Relaxed structures from a DFT study of these cases:
- tetrakis(dimethylamido)hafnium adsorbed on a full inhibitor layer of benzaldehyde (bound by benzaldehyde → C7H5O* + ½ H2; 2.0 per nm²) on bare W(110)
- the reaction Hf(NMe2)4 → C8H23HfN4* + H* (by C-H scission; Hf(NMe2)4 = tetrakis(dimethylamido)hafnium) at a full inhibitor layer of benzaldehyde (bound by benzaldehyde → C7H5O* + ½ H2; 2.0 per nm²) on bare W(110)
- the reaction [C7H5O]* + Hf(NMe2)4 → NMe2* + [C7H5O]Hf(NMe2)3* (Hf(NMe2)4 = tetrakis(dimethylamido)hafnium) at a full inhibitor layer of benzaldehyde (bound by benzaldehyde → C7H5O* + ½ H2; 2.0 per nm²) on bare W(110)
- the reaction Hf(NMe2)4 → Hf(NMe2)3* + NMe2* (Hf(NMe2)4 = tetrakis(dimethylamido)hafnium) at a full inhibitor layer of benzaldehyde (bound by benzaldehyde → C7H5O* + ½ H2; 2.0 per nm²) on bare W(110)
- tetrakis(dimethylamido)hafnium adsorbed on a full inhibitor layer of benzaldehyde (bound by benzaldehyde → C7H5O* + ½ H2; 2.0 per nm²), less one molecule per cell, on bare W(110)
- the reaction Hf(NMe2)4 → C8H23HfN4* + H* (by C-H scission; Hf(NMe2)4 = tetrakis(dimethylamido)hafnium) at a full inhibitor layer of benzaldehyde (bound by benzaldehyde → C7H5O* + ½ H2; 2.0 per nm²), less one molecule per cell, on bare W(110)

They can include metastable forms and reference structures, such as a clean host or a free molecule. Learned potentials proposed many of the starting structures, and made any amorphous part.

A slab (C29H39HfN4O3W84), relaxed in r2SCAN+rVV10 with the first 42 atoms held:
160
Lattice="12.9382 0 0 -5.9863 11.47 0 0 0 30" pbc="T T F"
W 3.862 0.273 6
W 11.586 0.819 6
W 6.373 1.365 6
W 1.159 1.912 6
W 8.883 2.458 6
W 3.669 3.004 6
W -1.545 3.55 6
W 6.179 4.096 6
W 0.965 4.643 6
W 8.69 5.189 6
W 3.476 5.735 6
W -1.738 6.281 6
W 5.986 6.827 6
W 0.772 7.374 6
W 8.497 7.92 6
W 3.283 8.466 6
W -1.931 9.012 6
W 5.793 9.558 6
W 0.579 10.104 6
W -4.635 10.651 6
W 3.09 11.197 6
W 0 0 8.235
W 7.724 0.546 8.235
W 2.51 1.092 8.235
W 10.235 1.639 8.235
W 5.021 2.185 8.235
W -0.193 2.731 8.235
W 7.531 3.277 8.235
W 2.317 3.823 8.235
W 10.042 4.37 8.235
W 4.828 4.916 8.235
W -0.386 5.462 8.235
W 7.338 6.008 8.235
W 2.124 6.554 8.235
W -3.09 7.101 8.235
W 4.635 7.647 8.235
W -0.579 8.193 8.235
W 7.145 8.739 8.235
W 1.931 9.285 8.235
W -3.283 9.832 8.235
W 4.441 10.378 8.235
W -0.772 10.924 8.235
W 3.855 0.256 10.446
W 6.376 1.392 10.434
W 6.18 4.102 10.439
W -4.649 10.672 10.441
W 11.589 0.82 10.467
W 1.149 1.923 10.492
W 8.896 2.467 10.471
W 3.68 3.005 10.472
W -1.546 3.539 10.505
W 0.962 4.643 10.483
W 8.701 5.194 10.494
W 3.473 5.732 10.472
W -1.763 6.287 10.476
W 5.982 6.812 10.477
W 0.766 7.385 10.461
W 8.505 7.942 10.467
W 3.286 8.462 10.48
W -1.929 8.985 10.467
W 5.799 9.554 10.465
W 0.583 10.107 10.458
W 3.114 11.194 10.482
W 7.675 0.534 12.615
W 5.063 2.175 12.57
W -0.387 5.5 12.628
W 7.366 6.035 12.577
W 2.112 6.574 12.64
W 7.14 8.72 12.599
W -3.266 9.844 12.625
W -0.762 10.962 12.57
W 0.03 0.022 12.716
W 2.579 1.093 12.732
W -0.196 2.712 12.683
W 7.529 3.303 12.685
W 2.427 3.779 12.691
W -0.596 8.232 12.699
W 1.884 9.235 12.723
W 4.441 10.37 12.676
W 10.237 1.711 12.775
W 10.005 4.389 12.788
W 4.843 4.915 12.759
W -3.091 7.064 12.838
W 4.655 7.647 12.758
C 1.035 4.998 14.195
O 0.989 3.578 14.258
C -2.548 8.507 14.309
C 3.056 10.503 14.306
C -4.771 9.719 14.529
C 6.811 2.026 14.649
N 9.837 5.724 14.566
C -2.662 10.985 14.647
C 8.667 0.391 14.705
C 3.43 4.516 14.747
C 2.301 5.47 14.748
O 2.181 9.549 14.704
C 7.246 0.642 14.775
H 7.712 5.754 14.798
O -1.193 8.517 14.808
H 7.644 8.763 14.76
C -3.321 9.675 14.76
C 1.152 0.7 14.916
C 2.605 0.773 14.905
C 9.676 1.422 14.897
H 5.764 2.227 14.933
C 9.181 2.783 14.866
C 7.751 3.088 14.882
C 2.548 6.861 14.885
C -5.544 10.929 14.86
H -1.595 11.011 14.911
C 4.781 5.003 14.981
C 4.984 6.425 15.026
C 3.919 7.347 15.003
H 3.227 3.519 15.126
H -1.054 5.926 15.07
H 1.748 7.495 15.235
H 0.616 11.356 15.213
H 0.638 1.558 15.332
H 9.817 3.514 15.346
H 5.953 6.785 15.345
C 8.635 5.932 15.373
H 4.077 8.342 15.397
H 6.482 10.813 15.435
H 10.545 1.19 15.505
H 3.072 1.513 15.547
H 7.41 3.931 15.455
H 5.477 4.368 15.516
C -2.016 5.75 15.547
H 8.624 6.958 15.762
H -1.953 4.799 16.097
H 8.603 5.247 16.233
H -2.21 6.529 16.301
H 0.399 5.71 16.553
Hf -1.008 8.751 16.856
H 5.562 1.16 17.135
H -3.628 10.417 17.186
H 7.706 -0.001 17.255
H 4.062 0.252 17.384
N -0.178 10.544 17.35
H 8.155 9.129 17.51
H 1.762 9.72 17.455
C 0.602 6.035 17.57
C 5.115 0.305 17.666
H 1.69 5.979 17.718
C 1.221 10.623 17.745
N 0.108 7.371 17.805
N -2.765 8.61 17.869
C -3.841 9.582 17.855
H 0.137 5.317 18.263
H 8.917 7.019 18.462
H 5.162 0.532 18.742
H -2.298 6.773 18.79
C -3.092 7.52 18.773
H 1.322 10.761 18.832
H -4.019 9.988 18.861
C 0.374 7.787 19.177
H 1.452 7.856 19.376
H -0.064 8.769 19.388
H -3.249 7.882 19.799
H -0.059 7.075 19.893

A slab (C29H39HfN4O3W84), relaxed in r2SCAN+rVV10 with the first 42 atoms held:
160
Lattice="12.9382 0 0 -5.9863 11.47 0 0 0 30" pbc="T T F"
W 3.862 0.273 6
W 11.586 0.819 6
W 6.373 1.365 6
W 1.159 1.912 6
W 8.883 2.458 6
W 3.669 3.004 6
W -1.545 3.55 6
W 6.179 4.096 6
W 0.965 4.643 6
W 8.69 5.189 6
W 3.476 5.735 6
W -1.738 6.281 6
W 5.986 6.827 6
W 0.772 7.374 6
W 8.497 7.92 6
W 3.283 8.466 6
W -1.931 9.012 6
W 5.793 9.558 6
W 0.579 10.104 6
W -4.635 10.651 6
W 3.09 11.197 6
W 0 0 8.235
W 7.724 0.546 8.235
W 2.51 1.092 8.235
W 10.235 1.639 8.235
W 5.021 2.185 8.235
W -0.193 2.731 8.235
W 7.531 3.277 8.235
W 2.317 3.823 8.235
W 10.042 4.37 8.235
W 4.828 4.916 8.235
W -0.386 5.462 8.235
W 7.338 6.008 8.235
W 2.124 6.554 8.235
W -3.09 7.101 8.235
W 4.635 7.647 8.235
W -0.579 8.193 8.235
W 7.145 8.739 8.235
W 1.931 9.285 8.235
W -3.283 9.832 8.235
W 4.441 10.378 8.235
W -0.772 10.924 8.235
W 11.593 0.801 10.444
W -1.754 6.268 10.423
W 8.512 7.927 10.448
W 3.854 0.256 10.457
W 6.358 1.381 10.476
W 1.147 1.915 10.488
W 8.877 2.464 10.469
W 3.669 3.028 10.47
W -1.549 3.549 10.469
W 6.166 4.1 10.464
W 0.973 4.655 10.499
W 8.668 5.177 10.488
W 3.471 5.736 10.477
W 5.994 6.825 10.496
W 0.765 7.381 10.466
W 3.291 8.479 10.476
W -1.905 9.007 10.47
W 5.809 9.552 10.453
W 0.597 10.123 10.475
W -4.629 10.631 10.455
W 3.094 11.209 10.482
W 2.509 1.096 12.585
W 10.27 1.629 12.606
W 4.978 2.187 12.562
W -0.235 2.68 12.649
W 7.361 6.024 12.589
W -0.533 8.229 12.601
W 1.932 9.34 12.632
W -3.249 9.832 12.647
W 7.625 0.636 12.669
W 2.291 3.819 12.743
W -0.391 5.477 12.677
W 2.122 6.689 12.697
W -3.083 7.072 12.67
W 4.635 7.625 12.699
W 7.136 8.714 12.734
W 4.527 10.363 12.653
W -5.932 11.438 12.727
W 7.539 3.279 12.786
W 10.066 4.39 12.752
W 4.811 4.909 12.783
W -0.78 10.945 12.816
O 2.402 10.812 14.146
C 9.671 0.048 14.222
C 0.79 4.633 14.273
O 0.833 3.248 14.401
C -3.055 7.935 14.554
C 1.625 0.046 14.672
C 9.482 1.394 14.749
C 8.076 1.868 14.733
C 2.053 5.217 14.724
C -4.043 9.033 14.693
C 10.529 2.376 14.83
C 4.637 6.468 14.837
C 3.432 7.272 14.844
C -3.477 10.358 14.805
N -0.51 11.29 14.807
H 5.108 1.92 14.857
C 3.256 4.404 14.862
C 2.125 6.656 14.881
C 7.461 8.809 14.899
C 6.652 10.001 14.944
C -5.775 11.337 14.941
H 2.027 1.021 14.983
C 7.756 3.253 14.999
C 10.195 3.808 14.951
C 8.826 4.202 14.979
C 4.553 5.024 14.995
H 7.361 1.159 15.131
H 11.504 2.086 15.198
H 5.536 6.925 15.232
H 3.497 8.287 15.223
H 3.149 3.398 15.251
H 8.613 5.218 15.289
H 0.298 9.41 15.288
H 5.625 9.885 15.272
H -2.529 10.461 15.306
H 12.578 0.637 15.44
H -2.023 4.459 15.433
H 1.295 7.147 15.372
C 5.05 1.017 15.501
H 6.851 3.491 15.539
H 7.158 7.957 15.499
H 5.296 4.543 15.618
O -2.173 7.855 15.56
C 0.006 10.339 15.78
H 4.017 0.948 15.87
H 0.884 10.748 16.305
H 5.69 1.229 16.372
H -0.753 10.101 16.543
H -0.247 4.686 17.15
H 1.433 5.199 17.176
H 7.668 5.747 17.317
H -3.553 9.922 17.309
Hf -1.85 7.239 17.409
H 9.194 3.798 17.666
C 0.481 5.281 17.714
H 8.28 7.374 17.652
H 1.998 7.486 17.728
N 0.054 6.663 17.827
N 9.705 5.835 17.901
C 8.341 6.326 17.97
H -2.113 4.098 18.279
C 9.793 4.453 18.315
C -3.145 9.965 18.321
C 1.1 7.51 18.364
H 0.763 8.548 18.428
H -2.629 10.933 18.431
N -2.252 8.855 18.565
H 0.611 4.811 18.7
H 7.936 6.27 18.991
H -3.989 9.967 19.028
H 9.43 4.321 19.345
H 1.406 7.191 19.372
C -1.77 8.838 19.933
H -1.14 7.961 20.117
H -1.166 9.729 20.161
H -2.599 8.807 20.655

A slab (C29H39HfN4O3W84), relaxed in r2SCAN+rVV10 with the first 42 atoms held:
160
Lattice="12.9382 0 0 -5.9863 11.47 0 0 0 30" pbc="T T F"
W 3.862 0.273 6
W 11.586 0.819 6
W 6.373 1.365 6
W 1.159 1.912 6
W 8.883 2.458 6
W 3.669 3.004 6
W -1.545 3.55 6
W 6.179 4.096 6
W 0.965 4.643 6
W 8.69 5.189 6
W 3.476 5.735 6
W -1.738 6.281 6
W 5.986 6.827 6
W 0.772 7.374 6
W 8.497 7.92 6
W 3.283 8.466 6
W -1.931 9.012 6
W 5.793 9.558 6
W 0.579 10.104 6
W -4.635 10.651 6
W 3.09 11.197 6
W 0 0 8.235
W 7.724 0.546 8.235
W 2.51 1.092 8.235
W 10.235 1.639 8.235
W 5.021 2.185 8.235
W -0.193 2.731 8.235
W 7.531 3.277 8.235
W 2.317 3.823 8.235
W 10.042 4.37 8.235
W 4.828 4.916 8.235
W -0.386 5.462 8.235
W 7.338 6.008 8.235
W 2.124 6.554 8.235
W -3.09 7.101 8.235
W 4.635 7.647 8.235
W -0.579 8.193 8.235
W 7.145 8.739 8.235
W 1.931 9.285 8.235
W -3.283 9.832 8.235
W 4.441 10.378 8.235
W -0.772 10.924 8.235
W 11.589 0.803 10.437
W -1.754 6.268 10.423
W 5.809 9.543 10.44
W -4.638 10.637 10.446
W 3.846 0.257 10.455
W 6.357 1.375 10.476
W 1.143 1.923 10.481
W 8.879 2.46 10.465
W 3.676 3.029 10.468
W -1.549 3.552 10.473
W 6.174 4.105 10.463
W 0.974 4.654 10.502
W 8.675 5.184 10.504
W 3.473 5.735 10.475
W 5.993 6.822 10.498
W 0.763 7.376 10.465
W 8.514 7.927 10.46
W 3.288 8.476 10.475
W -1.915 9.013 10.48
W 0.593 10.123 10.478
W 3.095 11.204 10.474
W 2.551 1.097 12.57
W 10.27 1.621 12.608
W 4.986 2.171 12.558
W -0.224 2.671 12.647
W 7.377 6.011 12.604
W -0.556 8.213 12.594
W 1.927 9.322 12.623
W 4.528 10.361 12.638
W 7.643 0.622 12.655
W 2.298 3.819 12.747
W -0.401 5.481 12.691
W 2.122 6.677 12.701
W -3.066 7.093 12.718
W 4.63 7.619 12.699
W 7.111 8.722 12.731
W -3.292 9.856 12.686
W -5.955 11.45 12.699
W 7.533 3.26 12.782
W 10.062 4.365 12.764
W 4.819 4.899 12.773
W -0.781 10.937 12.845
C 9.579 -0.001 14.2
O 2.319 10.776 14.165
C 0.789 4.63 14.277
O 0.829 3.244 14.391
C -4.231 8.808 14.632
C -4.1 11.274 14.56
C 9.405 1.341 14.749
C 8.004 1.819 14.735
C 2.051 5.203 14.741
C -3.542 7.488 14.668
H 2.471 0.701 14.834
C 4.658 6.411 14.827
C 3.468 7.238 14.839
C -3.415 9.998 14.811
C 10.461 2.304 14.863
C 8.77 4.144 14.942
C 3.241 4.373 14.87
C 2.151 6.642 14.888
C 7.263 8.867 14.895
C 6.663 10.183 14.925
N -0.569 11.054 14.857
C -5.531 11.396 14.874
C 7.694 3.201 14.989
C 10.144 3.74 14.969
C 4.548 4.972 14.987
H 7.272 1.11 15.103
H 4.765 1.574 15.126
H 0.265 9.139 15.099
H 11.428 1.98 15.222
H 5.569 6.847 15.215
H 3.553 8.25 15.223
H 3.12 3.366 15.253
H 8.552 5.156 15.251
H 5.64 10.24 15.283
H 0.113 0.795 15.424
H 1.34 7.157 15.382
H -2.518 9.942 15.405
H 6.79 3.453 15.525
H -2.085 4.392 15.468
H 6.846 8.104 15.547
H 5.288 4.482 15.606
C 5.001 0.677 15.714
C -0.076 9.983 15.706
O -3.358 6.965 15.86
H 4.105 0.416 16.301
H 0.767 10.324 16.327
H 5.783 0.935 16.445
H -0.863 9.621 16.39
H -0.133 5.4 16.702
H -0.599 7.093 16.857
C -0.393 6.178 17.434
H 8.57 4.456 17.648
H -3.567 10.624 17.623
H 6.846 4.846 17.74
H -4.698 9.275 17.662
Hf -3.133 6.977 17.833
H 0.495 6.379 18.052
H -1.155 3.734 18.243
N -1.545 5.81 18.241
C -3.898 9.77 18.231
C 7.795 4.884 18.297
N -2.809 8.849 18.511
N 8.135 6.238 18.694
H -1.322 10.343 18.657
C -1.358 4.561 18.941
H 6.153 6.871 19.061
H 7.697 4.218 19.166
C -1.718 9.481 19.215
H -4.346 10.164 19.155
H -0.903 8.771 19.369
H 10.687 4.31 19.516
H -0.511 4.614 19.639
C 7.136 6.828 19.554
H 7.422 7.844 19.832
H -2.036 9.852 20.2
H 7.01 6.248 20.48

A slab (C21H15O3W84), relaxed in r2SCAN+rVV10 with the first 42 atoms held:
123
Lattice="12.9382 0 0 -5.9863 11.47 0 0 0 22.5" pbc="T T F"
W 3.862 0.273 6
W 11.586 0.819 6
W 6.373 1.365 6
W 1.159 1.912 6
W 8.883 2.458 6
W 3.669 3.004 6
W -1.545 3.55 6
W 6.179 4.096 6
W 0.965 4.643 6
W 8.69 5.189 6
W 3.476 5.735 6
W -1.738 6.281 6
W 5.986 6.827 6
W 0.772 7.374 6
W 8.497 7.92 6
W 3.283 8.466 6
W -1.931 9.012 6
W 5.793 9.558 6
W 0.579 10.104 6
W -4.635 10.651 6
W 3.09 11.197 6
W 0 0 8.235
W 7.724 0.546 8.235
W 2.51 1.092 8.235
W 10.235 1.639 8.235
W 5.021 2.185 8.235
W -0.193 2.731 8.235
W 7.531 3.277 8.235
W 2.317 3.823 8.235
W 10.042 4.37 8.235
W 4.828 4.916 8.235
W -0.386 5.462 8.235
W 7.338 6.008 8.235
W 2.124 6.554 8.235
W -3.09 7.101 8.235
W 4.635 7.647 8.235
W -0.579 8.193 8.235
W 7.145 8.739 8.235
W 1.931 9.285 8.235
W -3.283 9.832 8.235
W 4.441 10.378 8.235
W -0.772 10.924 8.235
W 11.588 0.8 10.44
W -1.756 6.265 10.432
W 5.811 9.545 10.442
W -4.64 10.639 10.448
W 3.859 0.267 10.455
W 6.371 1.402 10.461
W 1.149 1.921 10.488
W 8.877 2.459 10.475
W 3.677 3.034 10.469
W -1.547 3.549 10.476
W 6.171 4.109 10.466
W 0.972 4.653 10.503
W 8.675 5.183 10.502
W 3.473 5.74 10.476
W 5.992 6.826 10.499
W 0.762 7.374 10.463
W 8.509 7.928 10.455
W 3.286 8.481 10.482
W -1.929 8.983 10.454
W 0.588 10.121 10.472
W 3.093 11.203 10.484
W 2.589 1.094 12.591
W 10.273 1.62 12.618
W 5.013 2.171 12.58
W 7.379 6.023 12.598
W -0.581 8.209 12.598
W -0.793 10.932 12.584
W 7.625 0.624 12.702
W -0.222 2.663 12.651
W 2.307 3.826 12.745
W -0.4 5.482 12.694
W 2.119 6.684 12.699
W -3.072 7.089 12.717
W 4.634 7.642 12.693
W 1.892 9.333 12.653
W -3.267 9.84 12.674
W 4.527 10.371 12.656
W -5.948 11.434 12.698
W 7.53 3.269 12.792
W 10.055 4.368 12.761
W 4.804 4.898 12.773
W 7.142 8.717 12.765
O 2.239 10.767 14.221
C 3.518 11.44 14.218
C 0.787 4.616 14.273
O 0.836 3.232 14.381
C -3.988 11.277 14.547
C 2.043 5.203 14.735
C -4.058 8.82 14.699
H 2.587 0.715 14.809
C 9.355 1.317 14.763
C 7.967 1.835 14.771
C 4.628 6.451 14.818
C 3.421 7.258 14.829
C -3.352 7.478 14.812
C -3.272 10.026 14.83
C 10.445 2.242 14.869
C 3.246 4.389 14.865
C 2.118 6.642 14.887
C 7.426 8.852 14.925
C 6.793 10.154 14.94
C -5.424 11.384 14.857
C 7.715 3.238 15.011
C 10.172 3.683 14.985
C 8.827 4.138 15.009
C 4.542 5.013 14.988
H 7.206 1.166 15.166
H 11.396 1.878 15.234
H 5.53 6.907 15.205
H 3.491 8.271 15.211
H 3.145 3.384 15.259
H 8.666 5.155 15.342
H 5.779 10.194 15.324
H 0.222 0.77 15.429
H -2.022 4.323 15.444
H 1.295 7.148 15.369
H -2.338 10.02 15.381
H 6.821 3.521 15.546
H 5.286 4.539 15.612
H 7.023 8.09 15.585
O -3.135 6.95 15.889

A slab (C22H34HfN4O2W84), relaxed in r2SCAN+rVV10 with the first 42 atoms held:
147
Lattice="12.9382 0 0 -5.9863 11.47 0 0 0 27.5" pbc="T T F"
W 3.862 0.273 6
W 11.586 0.819 6
W 6.373 1.365 6
W 1.159 1.912 6
W 8.883 2.458 6
W 3.669 3.004 6
W -1.545 3.55 6
W 6.179 4.096 6
W 0.965 4.643 6
W 8.69 5.189 6
W 3.476 5.735 6
W -1.738 6.281 6
W 5.986 6.827 6
W 0.772 7.374 6
W 8.497 7.92 6
W 3.283 8.466 6
W -1.931 9.012 6
W 5.793 9.558 6
W 0.579 10.104 6
W -4.635 10.651 6
W 3.09 11.197 6
W 0 0 8.235
W 7.724 0.546 8.235
W 2.51 1.092 8.235
W 10.235 1.639 8.235
W 5.021 2.185 8.235
W -0.193 2.731 8.235
W 7.531 3.277 8.235
W 2.317 3.823 8.235
W 10.042 4.37 8.235
W 4.828 4.916 8.235
W -0.386 5.462 8.235
W 7.338 6.008 8.235
W 2.124 6.554 8.235
W -3.09 7.101 8.235
W 4.635 7.647 8.235
W -0.579 8.193 8.235
W 7.145 8.739 8.235
W 1.931 9.285 8.235
W -3.283 9.832 8.235
W 4.441 10.378 8.235
W -0.772 10.924 8.235
W 11.581 0.812 10.449
W 6.192 4.089 10.438
W 8.506 7.921 10.444
W -1.92 8.992 10.448
W -4.653 10.673 10.433
W 3.857 0.267 10.462
W 6.386 1.389 10.465
W 1.165 1.936 10.48
W 8.887 2.453 10.481
W 3.66 3.003 10.49
W -1.531 3.553 10.475
W 0.987 4.668 10.485
W 8.685 5.17 10.476
W 3.479 5.746 10.512
W -1.73 6.28 10.481
W 5.981 6.826 10.463
W 0.787 7.373 10.457
W 3.277 8.463 10.496
W 5.789 9.535 10.453
W 0.583 10.111 10.483
W 3.1 11.206 10.508
W 5.025 2.201 12.588
W -0.119 2.751 12.573
W 4.867 4.92 12.587
W -0.397 5.45 12.625
W 7.344 6.038 12.583
W 7.141 8.686 12.567
W -3.303 9.833 12.588
W -0.813 11.015 12.573
W 7.72 0.565 12.739
W 10.349 1.692 12.683
W 10.036 4.372 12.721
W 2.066 6.648 12.74
W -3.14 7.061 12.67
W -0.608 8.255 12.692
W 1.852 9.274 12.68
W 4.443 10.36 12.68
W -5.966 11.458 12.665
W 2.516 1.11 12.772
W 7.524 3.284 12.79
W 2.418 3.819 12.859
W 4.68 7.609 12.894
C -2.59 8.368 14.274
C 3.176 11.109 14.258
O 1.914 10.53 14.371
C -4.777 9.632 14.472
O -1.249 8.437 14.595
C 9.1 1.013 14.745
H 0.081 5.004 14.701
H 7.637 8.673 14.667
C -3.341 9.557 14.725
C -2.666 10.84 14.661
C 1.149 0.592 14.839
C -5.566 10.832 14.782
C 2.602 0.627 14.895
C 7.81 1.685 14.858
C 10.329 1.757 14.883
C 10.242 3.2 14.879
C 8.972 3.878 14.872
H -1.601 10.848 14.933
H 4.49 2.458 14.967
C 7.732 3.125 14.996
N 2.774 3.742 15.08
H -0.667 6.62 15.125
N 1.444 6.578 15.075
N 5.047 7.376 15.088
H 6.97 1.111 15.232
H 8.955 4.898 15.239
H 6.301 5.659 15.153
Hf 3.395 5.859 15.236
H 0.894 8.631 15.222
H 11.174 1.262 15.343
H 0.632 1.434 15.274
H -1.839 3.746 15.256
C 0.157 5.932 15.313
H 4.874 4.083 15.393
H 7.173 7.166 15.357
H 6.486 10.733 15.396
H 3.056 1.325 15.577
C 4.089 3.309 15.554
H 0.762 3.391 15.601
H 6.954 3.54 15.626
C 6.231 6.66 15.6
H 4.165 9.248 15.57
C 1.451 7.876 15.774
H 2.47 8.254 15.893
C 4.881 8.54 15.98
C 1.733 3.44 16.085
H 5.837 9.061 16.091
H 0.058 5.58 16.351
H 1.916 2.482 16.574
H 4.081 3.055 16.618
H 6.185 6.578 16.688
H 1 7.783 16.766
H 1.694 4.194 16.875
H 4.565 8.215 16.982
N 3.636 5.701 17.34
H 5.538 4.765 17.458
H 1.671 6.332 17.806
C 4.746 5.155 18.097
C 2.607 6.07 18.294
H 4.414 4.328 18.747
H 5.202 5.907 18.762
H 2.906 6.927 18.92
H 2.389 5.239 18.985

A slab (C22H34HfN4O2W84), relaxed in r2SCAN+rVV10 with the first 42 atoms held:
147
Lattice="12.9382 0 0 -5.9863 11.47 0 0 0 27.5" pbc="T T F"
W 3.862 0.273 6
W 11.586 0.819 6
W 6.373 1.365 6
W 1.159 1.912 6
W 8.883 2.458 6
W 3.669 3.004 6
W -1.545 3.55 6
W 6.179 4.096 6
W 0.965 4.643 6
W 8.69 5.189 6
W 3.476 5.735 6
W -1.738 6.281 6
W 5.986 6.827 6
W 0.772 7.374 6
W 8.497 7.92 6
W 3.283 8.466 6
W -1.931 9.012 6
W 5.793 9.558 6
W 0.579 10.104 6
W -4.635 10.651 6
W 3.09 11.197 6
W 0 0 8.235
W 7.724 0.546 8.235
W 2.51 1.092 8.235
W 10.235 1.639 8.235
W 5.021 2.185 8.235
W -0.193 2.731 8.235
W 7.531 3.277 8.235
W 2.317 3.823 8.235
W 10.042 4.37 8.235
W 4.828 4.916 8.235
W -0.386 5.462 8.235
W 7.338 6.008 8.235
W 2.124 6.554 8.235
W -3.09 7.101 8.235
W 4.635 7.647 8.235
W -0.579 8.193 8.235
W 7.145 8.739 8.235
W 1.931 9.285 8.235
W -3.283 9.832 8.235
W 4.441 10.378 8.235
W -0.772 10.924 8.235
W 11.586 0.809 10.439
W 6.184 4.095 10.434
W 8.511 7.917 10.448
W -1.914 8.991 10.446
W -4.647 10.67 10.429
W 3.856 0.267 10.46
W 6.374 1.401 10.453
W 1.158 1.942 10.488
W 8.888 2.453 10.488
W 3.65 3.01 10.483
W -1.541 3.544 10.482
W 0.98 4.666 10.49
W 8.679 5.167 10.486
W 3.477 5.749 10.513
W -1.732 6.273 10.492
W 5.984 6.829 10.463
W 0.792 7.38 10.461
W 3.278 8.471 10.509
W 5.791 9.532 10.457
W 0.585 10.117 10.487
W 3.094 11.197 10.496
W 10.266 1.62 12.627
W 5.012 2.215 12.576
W -0.161 2.745 12.59
W 4.866 4.924 12.586
W -0.391 5.448 12.631
W 7.356 6.042 12.594
W 7.16 8.679 12.571
W -3.285 9.838 12.584
W -0.809 11.027 12.591
W 7.619 0.628 12.706
W 2.071 6.658 12.726
W -3.123 7.052 12.675
W -0.588 8.277 12.679
W 1.905 9.337 12.695
W 4.526 10.368 12.674
W -5.938 11.456 12.656
W 2.521 1.124 12.769
W 7.525 3.293 12.796
W 10.068 4.366 12.795
W 2.402 3.827 12.868
W 4.702 7.612 12.893
C 9.547 0.012 14.226
O 2.282 10.801 14.227
C -2.557 8.371 14.266
C -4.751 9.628 14.47
O -1.221 8.446 14.594
C -2.643 10.842 14.647
H 0.118 5.065 14.728
H 7.664 8.666 14.662
C -3.314 9.555 14.72
C 1.174 0.587 14.842
C 9.385 1.351 14.782
C 7.989 1.862 14.758
C -5.541 10.828 14.774
C 2.624 0.627 14.893
C 10.463 2.281 14.882
H -1.575 10.852 14.917
H 4.472 2.503 15.011
C 7.725 3.269 15.013
C 10.19 3.72 15.02
C 8.842 4.165 15.045
N 1.455 6.674 15.032
H 1.018 8.767 15.014
N 2.739 3.77 15.093
H -0.657 6.665 15.141
N 5.039 7.406 15.086
H 7.234 1.193 15.166
H 11.431 1.914 15.203
H 6.277 5.684 15.181
Hf 3.384 5.89 15.212
H 0.659 1.428 15.279
C 0.188 6.004 15.323
H 4.835 4.131 15.419
H 8.664 5.185 15.363
H 7.152 7.189 15.406
H 6.499 10.737 15.371
H -2.012 4.343 15.512
H 4.181 9.303 15.525
H 3.078 1.326 15.573
H 0.724 3.431 15.621
C 4.053 3.353 15.585
H 6.835 3.539 15.567
C 6.203 6.684 15.627
C 1.473 8.006 15.662
H 2.492 8.329 15.881
C 4.877 8.586 15.956
C 1.701 3.454 16.097
H 5.84 9.091 16.075
H 0.129 5.668 16.368
H 1.877 2.482 16.559
H 0.905 8.005 16.597
H 4.036 3.115 16.651
H 6.13 6.601 16.714
H 1.683 4.192 16.905
H 4.538 8.283 16.957
N 3.555 5.796 17.327
H 5.428 4.811 17.516
H 1.622 6.554 17.73
C 4.627 5.232 18.125
C 2.526 6.241 18.248
H 4.254 4.425 18.778
H 5.083 5.984 18.791
H 2.241 5.437 18.946
H 2.863 7.088 18.868
